Relaxed structures from a DFT study of interstitial H near the interface of HfO2/SiO2 on Si(001)

They can include metastable forms and reference structures, such as a clean host or a free molecule. Learned potentials proposed many of the starting structures, and made any amorphous part.

A periodic cell (H5Hf33O130Si122, charge -1), relaxed in r2SCAN:
290
Lattice="10.8885 0 0 0 10.8885 0 1.0762 -0.3654 37.9438" pbc="T T T"
O 2.899 2.729 0.108
O 8.369 8.107 0.168
Si 9.499 9.278 0.248
Si 4.071 3.865 0.269
Si 1.633 1.741 0.408
Si 2.048 7.06 0.361
Si 4.157 9.386 0.397
Si 7.241 6.979 0.49
Si 7.553 1.807 0.554
Si 9.234 3.584 0.589
Si 0.294 8.166 1.524
Si 2.882 0.055 1.589
Si 5.725 2.797 1.636
Si 8.533 0.031 1.701
Si 3.077 5.474 1.704
Si 5.686 8.208 1.738
Si 0.156 2.778 1.848
Si 8.363 5.392 1.778
Si 4.333 1.379 2.954
Si 9.845 6.802 2.978
Si 1.594 9.537 2.986
Si 7.095 9.581 3.041
Si 6.99 4.109 3.147
Si 1.624 4.165 3.065
Si 4.402 6.806 3.118
Si 9.844 1.299 3.183
Si 5.695 0.038 4.374
Si 3.003 2.74 4.361
Si 8.417 2.714 4.434
Si 0.279 5.506 4.427
Si 2.979 8.196 4.378
Si 8.474 8.174 4.357
Si 0.328 -0.044 4.482
Si 5.715 5.474 4.524
Si 1.687 1.375 5.778
Si 7.053 1.367 5.778
Si 4.331 4.077 5.79
Si 9.81 4.103 5.766
Si 7.135 6.841 5.796
Si 1.638 6.852 5.778
Si 4.36 9.547 5.756
Si 9.811 9.501 5.785
Si 8.445 0.002 7.105
Si 0.304 2.741 7.117
Si 5.724 2.74 7.143
Si 2.986 5.463 7.115
Si 5.743 8.195 7.13
Si 3.034 0.023 7.158
Si 8.476 5.462 7.163
Si 0.283 8.17 7.165
Si 4.403 1.384 8.525
Si 9.816 1.371 8.453
Si 1.655 4.113 8.498
Si 7.1 4.086 8.508
Si 4.38 6.786 8.464
Si 9.834 6.812 8.548
Si 1.656 9.536 8.503
Si 7.124 9.542 8.499
Si 11.144 0.005 9.826
Si 3.031 8.139 9.825
Si 5.799 0.032 9.855
Si 8.486 2.724 9.853
Si 3.052 2.787 9.858
Si 0.305 5.441 9.894
Si 5.741 5.452 9.86
Si 8.461 8.185 9.896
Si 1.637 1.407 11.102
Si 4.449 9.494 11.122
Si 9.795 4.106 11.244
Si 1.664 6.82 11.237
Si 7.093 6.795 11.234
Si 7.162 1.37 11.26
Si 4.425 4.111 11.294
Si 9.822 9.553 11.273
Si 3.045 0.003 12.315
Si 11.195 2.715 12.528
Si 5.846 2.736 12.644
Si 3.056 5.515 12.633
Si 8.485 5.509 12.628
Si 11.141 8.125 12.598
Si 5.781 8.196 12.594
Si 8.448 -0.016 12.699
Si 4.499 1.138 13.736
Si 1.756 9.553 13.705
Si 1.759 3.999 13.852
Si 9.898 1.347 13.969
Si 9.994 6.657 14.016
Si 4.366 6.936 14.021
Si 7.177 4.119 14.073
Si 7.147 9.445 14.124
Si 2.963 2.312 14.93
Si 0.698 0.167 15.114
Si 3.364 8.762 15.218
Si 5.231 10.332 15.2
Si 8.904 2.988 15.302
Si 5.979 5.8 15.277
Si 8.424 7.814 15.363
O 1.798 1.307 15.531
O 7.207 6.772 15.718
O 10.06 4.025 15.846
Si 0.673 4.74 15.761
H 0.791 6.15 16.156
O 3.698 2.858 16.292
O 11.278 10.254 16.523
H 5.454 0.009 16.564
O 8.304 2.227 16.639
O 5.199 5.556 16.7
O 2.564 8.66 16.695
O 8.946 8.225 16.899
O 1.529 4.052 17.033
Si 1.322 9.35 17.509
Si 2.817 3.283 17.588
O 6.116 3.312 17.592
O 9.803 5.963 17.947
Si 7.541 2.69 17.979
Si 5.273 4.619 17.996
H 10.717 3.484 18.148
Si 9.752 7.574 18.145
O 11.243 8.228 18.189
O 2.51 1.991 18.496
O 3.777 4.25 18.479
Si 9.874 4.515 18.687
O 1.949 10.284 18.687
O 8.398 3.82 18.765
O 7.215 1.448 18.937
O 6.033 5.344 19.236
Si 1.987 0.823 19.456
O 9 7.818 19.609
O 11.356 1.264 19.855
O 6.568 10.05 20.001
Si 7.406 0.544 20.242
O 10.418 4.825 20.181
O 9.015 0.317 20.414
O 2.86 0.698 20.82
Si 6.262 5.16 20.815
Si 10.302 1.055 21.029
Si 9.133 8.016 21.209
Hf 5.874 8.794 21.316
O 5.128 4.15 21.418
O 7.671 4.648 21.405
O 6.164 6.672 21.426
O 6.966 1.226 21.635
O 10.232 9.038 21.633
O 3.134 5.799 21.669
O 9.951 2.443 21.879
Hf 9.635 4.48 21.88
O 4.003 8.284 21.895
O 7.742 8.516 22.011
O 9.299 6.625 22.095
O 2.708 3.192 22.192
Si 3.757 4.403 22.197
O 1.416 7.724 22.171
O 10.975 0.329 22.322
Si 2.886 7.222 22.379
O 5.287 10.302 22.573
Hf 3.044 1.072 22.741
Hf 11.478 9.282 23.137
O 11.211 4.844 23.152
Hf 7.481 6.59 23.229
O 2.486 10.007 23.274
Hf 6.473 0.869 23.519
O 4.793 1.978 23.572
O 1.508 1.83 23.753
O 6.362 5.011 23.843
Hf 10.35 1.568 23.944
O 3.739 4.637 23.855
O 8.319 1.997 23.995
O 8.775 4.87 23.972
O 5.778 7.617 23.977
O 3.229 7.243 24.052
Hf 4.337 9.22 24.115
Hf 1.754 3.847 24.192
Hf 10.326 6.078 24.713
O 8.577 7.43 24.745
O 11.349 7.876 24.679
O 10.546 10.634 24.73
O 6.138 10.158 24.878
Hf 7.412 3.619 25.009
Hf 4.954 5.96 24.985
O 3.641 0.343 25.073
O 10.91 3.085 25.265
O 6.485 1.689 25.53
O 1.27 5.513 25.468
Hf 4.449 2.215 25.71
O 2.629 3.036 25.912
O 5.495 4.027 25.951
Hf 2.06 7.339 26.008
O 3.633 8.785 26.029
O 6.583 6.308 26.339
O 3.66 6.038 26.503
O 8.523 9.784 26.498
O 9.688 6.03 26.592
Hf 6.742 -0.224 26.736
Hf 8.202 7.598 26.747
Hf 10.44 10.436 26.788
O 1.377 0.791 26.853
O 7.908 3.779 26.902
O 1.203 9.144 26.871
Hf 2.945 10.49 26.906
O 9.845 1.466 27.043
Hf 0.858 2.731 27.163
O 4.609 0.922 27.356
O 6.412 8.848 27.551
Hf 6.419 4.933 27.891
O 9.891 7.971 28.005
O 1.857 6.926 28.072
O 7.188 1.155 28.175
O 10.305 3.941 28.191
O 2.156 3.821 28.321
Hf 8.795 2.52 28.372
O 4.82 3.696 28.483
Hf 3.296 5.502 28.491
O 7.937 6.193 28.541
Hf 9.87 5.886 28.735
O 5.141 6.417 28.846
O 2.7 9.734 28.869
O 10.543 10.356 28.873
Hf 11.64 8.533 28.972
Hf 5.524 1.895 29.2
O 0.861 1.892 29.349
O 7.226 3.491 29.403
Hf 5.705 8.35 29.386
O 5.341 10.506 29.659
O 3.658 1.521 29.899
O 10.982 6.959 30.105
Hf 2.3 2.995 30.196
O 9.208 1.897 30.263
O 2.836 5.136 30.382
O 7.321 8.227 30.369
Hf 3.537 10.377 30.52
Hf 10.836 0.512 30.581
O 9.477 4.676 30.741
O 4.348 8.489 30.887
O 11.744 9.379 30.88
O 5.794 2.51 31.234
Hf 7.866 3.261 31.391
O 1.88 0.87 31.609
O 1.002 3.7 31.653
Si 7.656 8.428 31.937
Si 10.521 4.515 31.955
O 3.455 3.401 32.067
O 7.023 4.947 32.078
Hf 11.111 7.882 32.135
O 9.118 7.871 32.201
O 9.825 0.115 32.273
O 2.344 7.225 32.254
O 7.406 9.976 32.31
Si 4.779 2.61 32.511
Hf 2.459 5.199 32.462
O 7.755 1.729 32.629
O 11.183 5.829 32.613
O 3.151 9.849 32.694
O 6.452 7.611 32.759
Si 8.354 0.268 32.922
O 4.202 1.128 32.874
Si 2.689 0.487 32.993
O 4.682 5.961 32.951
Hf 4.006 7.966 32.954
O 9.718 3.603 33.066
Si 6.333 5.957 33.1
O 5.408 3.317 33.838
O 11.163 8.73 33.922
O 1.886 0.789 34.324
O 2.396 5.218 34.421
O 8.224 0.081 34.543
O 7.156 5.858 34.507
Si 9.953 3.452 34.727
O 3.372 7.64 34.81
O 11.48 2.895 35.063
O 9.23 7.484 35.232
O 8.758 2.524 35.254
O 3.46 2.558 35.317
O 9.61 4.929 35.273
Si 1.932 1.972 35.448
Si 5.09 2.809 35.374
Si 2.41 6.47 35.445
Si 10.728 8.154 35.36
O 6.173 1.579 35.525
Si 8.459 6.078 35.473
Si 7.787 1.254 35.567
O 11.789 6.99 35.729
O 5.438 3.828 36.598
O 10.803 9.246 36.587
O 1.865 1.284 36.912
O 2.862 5.907 36.899
O 7.857 6.012 36.977
O 8.157 0.79 37.057
H 5.886 9.585 37.128
H 10.794 3.642 37.202
O 4.161 7.877 37.853

A periodic cell (H5Hf33O130Si122, charge -1), relaxed in r2SCAN:
290
Lattice="10.8885 0 0 0 10.8885 0 1.0762 -0.3654 37.9438" pbc="T T T"
O 2.867 2.733 0.147
O 8.326 8.118 0.194
Si 9.474 9.269 0.24
Si 4.047 3.858 0.271
Si 1.603 1.735 0.407
Si 2.015 7.046 0.352
Si 4.114 9.39 0.404
Si 7.523 1.797 0.546
Si 7.209 6.972 0.476
Si 9.195 3.579 0.589
Si 0.253 8.146 1.522
Si 2.837 0.053 1.601
Si 5.687 2.78 1.636
Si 8.497 0.02 1.696
Si 3.039 5.465 1.704
Si 5.643 8.195 1.728
Si 0.111 2.765 1.843
Si 8.317 5.385 1.779
Si 4.283 1.379 2.962
Si 9.794 6.795 2.98
Si 1.538 9.529 2.983
Si 7.045 9.575 3.03
Si 6.937 4.103 3.144
Si 1.572 4.16 3.057
Si 4.351 6.805 3.115
Si 9.791 1.295 3.181
Si 5.638 0.027 4.37
Si 2.937 2.739 4.363
Si 8.357 2.706 4.428
Si 0.222 5.491 4.426
Si 2.919 8.189 4.374
Si 8.412 8.166 4.354
Si 5.653 5.466 4.52
Si 0.264 10.835 4.479
Si 1.614 1.371 5.776
Si 6.988 1.363 5.771
Si 4.258 4.081 5.791
Si 9.741 4.091 5.763
Si 1.574 6.845 5.771
Si 7.065 6.836 5.792
Si 4.292 9.543 5.751
Si 9.741 9.497 5.784
Si 2.957 0.017 7.15
Si 8.367 -0.004 7.104
Si 0.219 2.726 7.121
Si 5.642 2.728 7.129
Si 2.915 5.471 7.125
Si 5.667 8.189 7.127
Si 8.399 5.448 7.152
Si 0.21 8.158 7.154
Si 4.318 1.377 8.517
Si 9.721 1.36 8.469
Si 1.566 4.113 8.483
Si 7.003 4.082 8.49
Si 4.298 6.809 8.486
Si 9.748 6.805 8.53
Si 1.574 9.527 8.491
Si 7.031 9.546 8.496
Si 11.06 -0.024 9.824
Si 8.35 2.705 9.847
Si 2.957 2.782 9.831
Si 5.694 0.02 9.865
Si 5.651 5.444 9.856
Si 11.102 5.44 9.879
Si 2.952 8.179 9.853
Si 8.369 8.175 9.871
Si 1.566 1.377 11.07
Si 9.687 4.082 11.193
Si 1.587 6.817 11.216
Si 6.989 6.816 11.22
Si 4.353 9.532 11.2
Si 7.027 1.356 11.282
Si 4.318 4.104 11.269
Si 9.707 9.532 11.262
Si 2.967 0.085 12.407
Si 11.063 2.65 12.43
Si 2.969 5.514 12.608
Si 8.342 5.463 12.571
Si 5.675 8.174 12.638
Si 11.109 8.169 12.578
Si 8.327 -0.045 12.691
Si 5.675 2.726 12.655
Si 1.532 4.038 13.707
Si 1.667 9.602 13.747
Si 4.278 1.313 13.94
Si 9.782 1.317 13.92
Si 9.729 6.816 13.937
Si 7.012 4.123 14.018
Si 4.252 6.912 14.067
Si 6.996 9.479 14.156
Si 2.619 2.519 15.078
Si 10.938 5.177 15.068
Si 0.549 0.175 15.166
Si 8.715 2.958 15.176
Si 3.269 8.772 15.237
Si 5.091 10.399 15.249
Si 5.85 5.749 15.331
Si 8.234 7.851 15.469
O 1.56 1.384 15.589
O 9.843 4.069 15.641
O 7.055 6.763 15.766
H 0.85 5.801 16.142
O 3.026 3.321 16.423
O 8.125 2.167 16.47
H 5.375 -0.056 16.646
O 11.194 10.25 16.565
O 5.129 5.361 16.732
O 2.474 8.654 16.691
O 8.899 8.136 16.942
Si 1.277 9.377 17.559
O 6.356 3.401 17.898
O 10.027 5.951 17.926
Si 7.809 2.671 17.987
Si 2.526 3.378 17.972
O 0.998 3.973 18.032
Si 5.276 4.58 18.14
Si 9.769 7.527 18.193
O 11.207 8.266 18.231
O 9.105 3.585 18.357
O 2.609 1.906 18.595
O 3.761 4.227 18.637
Si 10.431 4.516 18.599
O 1.975 10.273 18.697
O 7.523 1.409 18.919
O 5.97 5.484 19.287
Si 2.021 0.761 19.577
O 8.973 7.732 19.611
O 11.431 1.219 19.975
O 6.598 10.061 19.973
O 10.664 4.762 20.163
Si 7.534 0.501 20.26
H 9.388 2.341 20.337
O 9.06 0.085 20.589
Si 6.373 5.154 20.827
O 2.952 0.592 20.882
Si 10.186 1.26 21.033
O 7.809 4.511 21.15
Si 9.191 7.995 21.21
Hf 5.986 8.795 21.318
O 5.244 4.141 21.442
O 6.353 6.645 21.491
O 10.4 8.904 21.541
O 7.001 1.244 21.6
O 3.239 5.772 21.673
Hf 9.735 4.449 21.823
O 4.139 8.237 21.908
O 7.848 8.558 22.044
O 9.303 6.578 22.063
O 2.798 3.162 22.183
Si 3.855 4.372 22.205
O 1.547 7.736 22.166
O 10.332 2.571 22.275
O 10.837 0.321 22.361
Si 2.992 7.198 22.384
O 5.384 10.281 22.572
Hf 3.14 1.044 22.796
O 11.325 4.952 23.135
Hf 11.541 9.315 23.092
Hf 7.582 6.621 23.305
O 2.578 9.981 23.285
Hf 6.566 0.866 23.5
O 4.89 1.98 23.58
O 1.621 1.772 23.817
O 6.461 5 23.821
O 3.82 4.601 23.861
Hf 10.438 1.515 24.027
O 8.382 1.953 24.006
O 8.864 4.87 23.953
O 5.874 7.61 24.026
Hf 1.796 3.829 24.147
O 3.34 7.21 24.059
Hf 4.432 9.199 24.114
O 11.468 7.853 24.649
Hf 10.444 6.072 24.701
O 8.712 7.46 24.768
O 10.69 10.522 24.764
O 6.228 10.15 24.869
Hf 7.511 3.604 24.993
Hf 5.032 5.93 24.975
O 3.737 0.34 25.07
O 11.003 3.133 25.267
O 6.559 1.678 25.545
O 1.372 5.499 25.484
Hf 4.53 2.224 25.703
O 2.711 3.046 25.908
O 5.594 4.025 25.943
Hf 2.147 7.332 25.989
O 3.716 8.784 26.027
O 6.691 6.293 26.326
O 3.764 6.038 26.512
O 8.597 9.774 26.512
O 9.781 6.022 26.6
Hf 6.82 -0.229 26.721
Hf 8.297 7.592 26.755
Hf 10.523 10.403 26.784
O 1.454 0.791 26.862
O 7.997 3.761 26.895
O 1.292 9.128 26.884
Hf 3.025 10.489 26.892
O 9.917 1.453 26.98
Hf 0.953 2.739 27.133
O 4.676 0.925 27.362
O 6.477 8.844 27.55
Hf 6.507 4.924 27.874
O 9.98 7.974 28.007
O 1.937 6.91 28.074
O 7.263 1.136 28.18
O 10.386 3.918 28.196
Hf 8.878 2.49 28.343
O 2.235 3.812 28.327
O 4.901 3.69 28.469
Hf 3.379 5.492 28.481
O 8.027 6.174 28.544
Hf 9.96 5.869 28.712
O 5.224 6.408 28.85
O 2.785 9.725 28.866
O 10.625 10.349 28.884
Hf 0.842 8.522 28.969
Hf 5.592 1.884 29.182
O 0.926 1.884 29.363
O 7.301 3.467 29.387
Hf 5.765 8.346 29.372
O 5.406 10.502 29.67
O 3.727 1.519 29.908
O 11.054 6.953 30.111
Hf 2.363 2.986 30.192
O 9.271 1.88 30.256
O 2.907 5.133 30.383
O 7.382 8.222 30.358
Hf 3.601 10.374 30.516
Hf 10.901 0.506 30.576
O 9.537 4.658 30.749
O 4.41 8.482 30.894
O 0.94 9.37 30.886
O 5.855 2.506 31.234
Hf 7.93 3.248 31.362
O 1.95 0.863 31.616
O 1.064 3.698 31.659
Si 7.711 8.421 31.924
Si 10.581 4.508 31.959
O 3.51 3.395 32.072
O 7.079 4.932 32.068
Hf 11.163 7.874 32.114
O 9.172 7.865 32.201
O 9.886 0.102 32.278
O 2.395 7.224 32.258
O 7.459 9.968 32.307
Hf 2.515 5.195 32.443
Si 4.838 2.609 32.505
O 7.819 1.726 32.63
O 11.236 5.824 32.619
O 6.51 7.599 32.75
O 3.224 9.848 32.714
Si 8.411 0.261 32.909
O 4.263 1.135 32.906
O 4.733 5.953 32.942
Hf 4.061 7.962 32.94
Si 2.753 0.483 32.995
O 9.78 3.596 33.078
Si 6.382 5.946 33.077
O 5.445 3.325 33.846
O 11.203 8.72 33.921
O 1.931 0.784 34.321
O 2.439 5.203 34.416
O 8.263 0.075 34.538
O 7.193 5.841 34.497
Si 9.99 3.446 34.727
O 3.424 7.625 34.815
O 11.513 2.89 35.086
O 9.264 7.469 35.244
O 3.491 2.547 35.343
O 8.798 2.518 35.27
O 9.642 4.917 35.294
Si 10.764 8.139 35.346
Si 1.961 1.962 35.44
Si 5.117 2.805 35.366
Si 2.45 6.46 35.425
Si 7.816 1.249 35.548
O 6.203 1.58 35.527
Si 8.488 6.064 35.46
O 11.832 6.99 35.738
O 5.443 3.811 36.616
O 10.806 9.226 36.593
O 1.867 1.27 36.909
O 2.877 5.888 36.895
O 7.86 6.002 36.964
O 8.158 0.778 37.051
H 5.84 9.597 37.139
H 10.769 3.645 37.213
O 4.107 7.89 37.877

A periodic cell (H5Hf33O130Si122, charge +1), relaxed in r2SCAN:
290
Lattice="10.8885 0 0 0 10.8885 0 1.0762 -0.3654 37.9438" pbc="T T T"
O 2.854 2.732 0.118
O 8.317 8.114 0.176
Si 9.46 9.27 0.248
Si 4.034 3.856 0.268
Si 1.591 1.736 0.396
Si 2.002 7.048 0.36
Si 4.101 9.387 0.395
Si 7.511 1.8 0.549
Si 7.199 6.972 0.477
Si 9.181 3.58 0.583
Si 0.24 8.147 1.525
Si 2.823 0.052 1.59
Si 5.673 2.78 1.633
Si 8.482 0.021 1.696
Si 3.028 5.463 1.702
Si 5.63 8.196 1.722
Si 0.1 2.766 1.833
Si 8.306 5.385 1.777
Si 4.268 1.377 2.954
Si 9.782 6.794 2.978
Si 1.528 9.532 2.979
Si 7.031 9.573 3.027
Si 6.925 4.103 3.139
Si 1.559 4.158 3.052
Si 4.341 6.805 3.109
Si 9.782 1.296 3.174
Si 8.4 8.166 4.349
Si 5.625 0.026 4.364
Si 2.926 2.737 4.356
Si 8.346 2.705 4.421
Si 0.211 5.489 4.422
Si 2.909 8.189 4.367
Si 5.643 5.466 4.515
Si 0.254 10.836 4.474
Si 4.282 9.541 5.745
Si 1.603 1.371 5.77
Si 6.977 1.361 5.763
Si 4.248 4.079 5.782
Si 9.73 4.09 5.757
Si 1.565 6.845 5.764
Si 7.055 6.835 5.786
Si 9.731 9.497 5.776
Si 2.946 0.016 7.143
Si 8.356 -0.007 7.096
Si 0.21 2.726 7.114
Si 5.633 2.728 7.12
Si 8.388 5.448 7.146
Si 2.905 5.469 7.116
Si 5.657 8.188 7.12
Si 11.089 8.158 7.146
Si 4.31 1.377 8.507
Si 9.711 1.357 8.458
Si 1.557 4.113 8.476
Si 6.994 4.08 8.482
Si 4.289 6.805 8.475
Si 9.739 6.806 8.521
Si 1.565 9.526 8.484
Si 7.023 9.542 8.489
Si 11.05 -0.024 9.815
Si 8.342 2.702 9.835
Si 2.95 2.781 9.821
Si 5.641 5.442 9.848
Si 2.944 8.173 9.841
Si 5.686 0.019 9.852
Si 11.093 5.441 9.87
Si 8.361 8.172 9.865
Si 1.559 1.376 11.059
Si 9.68 4.079 11.18
Si 1.578 6.817 11.208
Si 6.98 6.811 11.213
Si 4.346 9.528 11.183
Si 7.02 1.353 11.27
Si 4.308 4.102 11.261
Si 9.701 9.531 11.255
Si 2.957 0.074 12.389
Si 11.063 2.657 12.419
Si 5.665 2.717 12.641
Si 2.955 5.51 12.599
Si 8.334 5.453 12.561
Si 5.67 8.178 12.623
Si 11.105 8.171 12.572
Si 8.321 -0.045 12.682
Si 1.525 4.035 13.717
Si 1.662 9.603 13.749
Si 4.27 1.297 13.916
Si 9.789 1.316 13.904
Si 9.724 6.809 13.921
Si 6.998 4.11 14.013
Si 4.237 6.918 14.043
Si 6.993 9.481 14.147
Si 2.62 2.498 15.057
Si 8.733 2.968 15.145
Si 10.922 5.177 15.068
Si 0.551 0.182 15.164
Si 3.272 8.776 15.229
Si 5.089 10.397 15.239
Si 5.841 5.762 15.288
Si 8.226 7.837 15.441
O 1.553 1.393 15.639
O 9.831 4.075 15.702
O 7.05 6.752 15.76
H 0.801 5.804 16.17
O 3.102 3.306 16.395
O 8.216 2.166 16.509
H 5.362 -0.048 16.639
O 11.164 10.244 16.568
O 5.116 5.398 16.714
O 2.484 8.676 16.707
O 8.886 8.069 16.947
Si 1.25 9.352 17.534
Si 2.688 3.359 17.946
O 6.658 3.713 17.917
Si 7.838 2.663 17.97
O 9.969 5.872 18.03
O 1.195 4.061 18.11
Si 5.374 4.71 18.131
Si 9.751 7.504 18.193
O 11.212 8.194 18.195
O 9.482 3.248 18.516
O 2.645 1.879 18.555
O 3.946 4.121 18.645
H 10.011 2.438 18.709
Si 10.682 4.601 18.702
O 1.863 10.263 18.727
O 7.439 1.515 18.973
O 5.934 5.652 19.31
Si 2.003 0.773 19.528
O 8.99 7.757 19.624
O 11.373 1.357 19.848
O 6.647 10.092 19.984
Si 7.507 0.552 20.284
O 10.779 4.764 20.267
O 9.112 0.3 20.429
Si 6.409 5.226 20.812
O 2.835 0.61 20.888
O 7.86 4.544 20.994
Si 10.366 1.064 21.084
Si 9.193 8.023 21.222
Hf 5.989 8.819 21.335
O 5.31 4.19 21.441
O 6.419 6.689 21.523
O 7.057 1.248 21.649
O 10.377 8.977 21.559
O 3.259 5.772 21.655
O 4.138 8.242 21.832
O 10.013 2.457 21.899
Hf 9.705 4.501 21.882
O 9.309 6.609 22.067
O 1.546 7.704 22.146
O 7.867 8.62 22.057
O 2.875 3.159 22.164
Si 3.906 4.387 22.195
O 11.033 0.306 22.336
Si 3.015 7.202 22.36
O 5.377 10.307 22.58
Hf 3.144 1.057 22.803
O 11.304 4.842 23.146
Hf 0.693 9.242 23.122
O 2.578 9.969 23.28
Hf 7.59 6.695 23.362
Hf 6.575 0.873 23.556
O 4.904 1.984 23.592
O 1.584 1.839 23.726
O 3.849 4.631 23.847
O 6.488 5.052 23.809
O 8.872 4.886 23.929
Hf 10.435 1.557 23.996
O 8.409 2.001 24
O 3.358 7.24 24.032
O 5.881 7.663 24.026
Hf 4.426 9.232 24.143
Hf 1.856 3.854 24.18
O 11.472 7.842 24.656
O 10.64 10.612 24.731
Hf 10.44 6.05 24.756
O 8.755 7.482 24.8
O 6.215 10.176 24.898
O 3.708 0.357 25.045
Hf 7.497 3.629 25.014
Hf 5.046 5.953 24.98
O 11.003 3.104 25.259
O 6.585 1.698 25.547
O 1.394 5.5 25.47
Hf 4.545 2.219 25.736
O 2.72 3.028 25.893
O 5.588 4.035 25.906
Hf 2.165 7.338 26.018
O 3.721 8.796 26.037
O 6.712 6.288 26.307
O 3.77 6.048 26.501
O 8.6 9.789 26.524
O 9.798 6.006 26.618
Hf 6.811 -0.235 26.774
O 1.453 0.793 26.836
Hf 8.302 7.609 26.803
Hf 10.518 10.434 26.798
O 8.001 3.777 26.895
O 1.281 9.135 26.866
Hf 3.012 10.492 26.916
O 9.92 1.471 27.012
Hf 0.94 2.732 27.171
O 4.696 0.892 27.343
O 6.502 8.819 27.556
Hf 6.515 4.934 27.889
O 9.973 7.962 28.023
O 1.958 6.924 28.069
O 7.269 1.148 28.188
O 10.39 3.927 28.2
O 2.248 3.804 28.313
Hf 8.878 2.507 28.378
O 4.914 3.67 28.421
Hf 3.383 5.484 28.494
O 8.022 6.194 28.543
Hf 9.954 5.864 28.767
O 5.23 6.394 28.84
O 2.765 9.746 28.869
O 10.62 10.352 28.868
Hf 0.835 8.526 28.982
Hf 5.602 1.897 29.206
O 0.924 1.882 29.329
O 7.304 3.49 29.394
Hf 5.766 8.336 29.393
O 5.416 10.497 29.646
O 3.731 1.524 29.882
O 11.078 6.944 30.107
Hf 2.354 2.981 30.201
O 9.282 1.898 30.265
O 2.914 5.119 30.373
O 7.38 8.209 30.366
Hf 3.616 10.381 30.521
Hf 10.9 0.504 30.587
O 9.537 4.688 30.729
O 4.401 8.485 30.88
O 0.906 9.375 30.883
O 5.847 2.524 31.226
Hf 7.928 3.262 31.397
O 1.942 0.876 31.589
O 1.049 3.704 31.642
Si 7.708 8.411 31.937
Si 10.573 4.521 31.952
O 3.496 3.388 32.065
O 7.064 4.943 32.063
Hf 11.161 7.882 32.147
O 2.392 7.224 32.249
O 9.17 7.848 32.194
O 9.876 0.108 32.267
O 7.46 9.961 32.298
Si 4.827 2.609 32.505
Hf 2.514 5.197 32.46
O 7.799 1.715 32.611
O 11.233 5.828 32.619
O 3.198 9.848 32.683
O 6.494 7.601 32.751
Si 8.401 0.257 32.913
O 4.257 1.119 32.855
O 4.715 5.955 32.934
Si 2.739 0.487 32.982
O 9.745 3.606 33.046
Hf 4.049 7.964 32.961
Si 6.366 5.947 33.087
O 5.437 3.321 33.837
O 11.186 8.735 33.927
O 1.915 0.788 34.299
O 2.43 5.208 34.415
O 8.253 0.075 34.533
O 7.176 5.841 34.497
Si 9.97 3.447 34.714
O 3.403 7.625 34.809
O 11.496 2.892 35.046
O 8.773 2.519 35.236
O 9.245 7.475 35.228
O 3.477 2.546 35.308
O 9.629 4.923 35.263
Si 1.944 1.966 35.428
Si 5.104 2.802 35.367
Si 2.429 6.46 35.438
Si 10.741 8.147 35.358
Si 7.8 1.249 35.548
O 6.187 1.573 35.509
Si 8.475 6.067 35.462
O 11.809 6.987 35.717
O 5.431 3.811 36.606
O 10.796 9.23 36.596
O 1.851 1.277 36.891
O 2.855 5.889 36.898
O 8.152 0.787 37.045
O 7.855 5.995 36.961
H 5.826 9.593 37.128
H 10.741 3.636 37.196
O 4.094 7.886 37.864
